Relaxed structures from a DFT study of GaEt3 adsorbed on a free monolayer of MoS2

They can include metastable forms and reference structures, such as a clean host or a free molecule. Learned potentials proposed many of the starting structures, and made any amorphous part.

A slab (C6GaH15Mo16S32), relaxed in r2SCAN+rVV10 with the first atom held:
70
Lattice="12.6927 0 0 -6.3464 10.9922 0 0 0 24" pbc="T T F"
S 1.587 0.916 5
S 4.756 0.917 4.991
S 7.929 0.915 4.986
S 11.107 0.917 4.986
S -0.001 3.661 4.989
S 3.172 3.662 4.988
S 6.346 3.663 4.986
S 9.518 3.665 4.985
S -1.586 6.411 4.987
S 1.585 6.412 4.989
S 4.758 6.414 4.986
S 7.931 6.412 4.985
S -3.176 9.162 4.988
S -0.001 9.16 4.989
S 3.171 9.16 4.988
S 6.348 9.162 4.99
Mo -0.004 1.833 6.549
Mo 6.345 1.832 6.543
Mo 9.516 1.833 6.538
Mo -1.588 4.58 6.542
Mo 1.585 4.58 6.543
Mo 4.76 4.581 6.539
Mo 7.932 4.58 6.542
Mo -3.174 7.326 6.539
Mo -0.001 7.328 6.544
Mo 3.172 7.328 6.544
Mo 6.346 7.328 6.543
Mo -1.588 10.076 6.543
Mo 1.585 10.076 6.544
Mo 4.758 10.076 6.541
Mo 3.174 1.834 6.551
Mo -4.76 10.074 6.55
S 1.585 0.916 8.113
S 4.762 0.915 8.102
S 7.933 0.917 8.098
S 11.096 0.916 8.09
S -0.002 3.667 8.1
S 3.177 3.672 8.093
S 6.345 3.665 8.098
S 9.518 3.663 8.098
S -1.589 6.412 8.098
S 1.586 6.411 8.101
S 4.759 6.411 8.098
S 7.933 6.412 8.098
S -3.17 9.152 8.092
S -0.002 9.16 8.101
S 3.172 9.161 8.1
S 6.342 9.158 8.1
H -0.643 1.959 10.542
H 3.572 2.299 10.544
H -4.58 9.474 10.538
H 1.614 3.99 10.611
H -2.14 10.333 10.623
H 5.223 10.407 10.615
Ga 1.562 0.913 11.271
C -0.368 1.315 11.386
C 2.876 2.383 11.387
C -4.166 10.033 11.385
C 11.414 0.091 11.462
H 10.352 0.357 11.47
C 2.272 3.784 11.461
H 3.034 4.57 11.474
H -2.348 8.807 11.476
C -2.65 9.86 11.467
H -0.506 1.949 12.271
H 3.493 2.186 12.273
H -4.65 9.593 12.267
H 1.663 3.908 12.36
H -2.246 10.322 12.371
H 5.263 10.498 12.364

A slab (C6GaH15Mo16S32), relaxed in r2SCAN+rVV10 with the first atom held:
70
Lattice="12.6927 0 0 -6.3464 10.9922 0 0 0 24" pbc="T T F"
S 1.587 0.916 5
S 4.758 0.919 4.985
S 7.936 0.917 4.984
S 11.11 0.92 4.988
S 0.001 3.662 4.985
S 3.175 3.662 4.987
S 6.347 3.667 4.983
S 9.519 3.665 4.983
S -1.587 6.416 4.984
S 1.587 6.414 4.984
S 4.759 6.413 4.984
S 7.935 6.414 4.984
S -3.176 9.163 4.989
S 0.001 9.162 4.985
S 3.174 9.162 4.985
S 6.35 9.163 4.987
Mo -0.001 1.835 6.55
Mo 3.176 1.834 6.549
Mo 6.349 1.835 6.537
Mo 9.52 1.834 6.541
Mo -1.588 4.583 6.537
Mo 1.587 4.582 6.538
Mo 4.761 4.581 6.541
Mo 7.934 4.582 6.54
Mo -3.173 7.33 6.542
Mo 0 7.33 6.541
Mo 3.174 7.33 6.541
Mo 6.347 7.328 6.538
Mo -1.585 10.078 6.539
Mo 1.588 10.078 6.541
Mo 4.76 10.078 6.54
Mo -4.76 10.075 6.551
S 1.588 0.919 8.113
S 4.77 0.916 8.09
S 7.933 0.919 8.096
S 11.102 0.916 8.099
S -0.003 3.675 8.089
S 3.174 3.671 8.097
S 6.348 3.665 8.097
S 9.521 3.667 8.097
S -1.586 6.413 8.096
S 1.587 6.413 8.097
S 4.761 6.413 8.096
S 7.933 6.413 8.097
S -3.168 9.159 8.099
S 0.001 9.162 8.097
S 3.174 9.162 8.097
S 6.34 9.154 8.092
H -1.052 2.507 10.62
H 4.26 2.462 10.592
H 1.382 3.389 10.576
H -4.772 8.882 10.623
H 5.944 10.546 10.581
H -2.541 10.908 10.594
Ga 1.594 0.959 11.312
C 3.529 0.579 11.422
C 0.958 2.826 11.415
C 6.644 10.465 11.421
H 5.492 1.561 11.469
C 4.427 1.815 11.457
C -0.561 2.986 11.472
H -0.873 4.036 11.474
H 6.516 8.275 11.493
C 7.268 9.071 11.48
H 4.228 2.425 12.342
H 1.422 3.268 12.306
H 6.028 10.646 12.311
H -2.665 10.963 12.323
H -0.976 2.522 12.37
H -4.806 8.95 12.372

A slab (C6GaH15Mo16S32), relaxed in r2SCAN+rVV10 with the first atom held:
70
Lattice="12.6927 0 0 -6.3464 10.9922 0 0 0 24" pbc="T T F"
S 1.587 0.916 5
S 4.76 0.915 4.999
S 7.933 0.914 4.999
S 11.105 0.916 5
S 0.002 3.663 4.997
S 3.174 3.663 4.999
S 6.345 3.663 4.996
S 9.519 3.662 4.996
S -1.584 6.412 4.997
S 1.588 6.413 4.999
S 4.761 6.413 5
S 7.932 6.414 4.996
S -3.173 9.162 4.996
S 0.001 9.158 5
S 3.173 9.16 5
S 6.345 9.161 4.999
Mo 7.931 4.58 6.55
Mo -3.172 7.329 6.55
Mo 0 1.832 6.554
Mo 3.174 1.832 6.555
Mo 6.347 1.831 6.553
Mo 9.518 1.831 6.555
Mo -1.585 4.578 6.551
Mo 1.588 4.58 6.553
Mo 4.76 4.58 6.553
Mo 0.001 7.327 6.555
Mo 3.175 7.328 6.555
Mo 6.347 7.329 6.555
Mo -4.76 10.076 6.553
Mo -1.586 10.076 6.554
Mo 1.586 10.075 6.555
Mo 4.759 10.077 6.555
S 1.587 0.915 8.111
S 4.761 0.915 8.11
S 7.931 0.914 8.11
S 11.106 0.918 8.112
S 0.003 3.664 8.107
S 3.174 3.664 8.11
S 6.346 3.662 8.107
S 9.518 3.668 8.105
S -1.59 6.408 8.105
S 1.59 6.411 8.11
S 4.762 6.411 8.112
S 7.938 6.411 8.104
S -3.174 9.162 8.107
S -0.001 9.159 8.112
S 3.174 9.16 8.111
S 6.345 9.163 8.109
H 8.411 2.683 10.615
H -1.526 3.81 10.572
H 7.18 4.951 10.593
H -0.176 6.007 10.631
H -2.499 7.829 10.62
H 7.614 7.902 10.586
H 6.84 2.606 11.404
C -1.511 4.482 11.439
C 7.765 4.594 11.449
H 0.673 4.673 11.403
Ga -3.187 5.524 11.409
C -4.474 8.204 11.445
H -4.376 9.294 11.402
C 7.831 3.068 11.459
C -0.222 5.3 11.464
C -3.121 7.496 11.459
H -1.558 3.81 12.306
H 7.218 4.96 12.327
H 7.634 7.966 12.337
H 8.314 2.695 12.365
H -0.142 5.892 12.38
H -2.549 7.778 12.353

The free adsorbate (C6GaH15), relaxed in r2SCAN+rVV10:
22
C6GaH15
Ga 0 0.001 -0.009
C -2.846 -0.827 0.004
C -1.93 0.396 -0.006
H -3.905 -0.553 0.009
H -2.68 -1.459 -0.871
H -2.671 -1.453 0.882
H -2.135 1.04 0.858
H -2.141 1.029 -0.877
C 2.139 -2.053 0.014
C 0.621 -1.87 -0.009
H 2.585 -1.595 0.899
H 2.43 -3.107 0.014
H 2.611 -1.587 -0.854
H 0.186 -2.363 -0.886
H 0.158 -2.373 0.848
C 0.708 2.88 0.004
C 1.309 1.474 -0.009
H 0.073 3.052 -0.868
H 0.083 3.041 0.885
H 1.475 3.659 0.005
H 1.972 1.329 0.852
H 1.959 1.34 -0.882
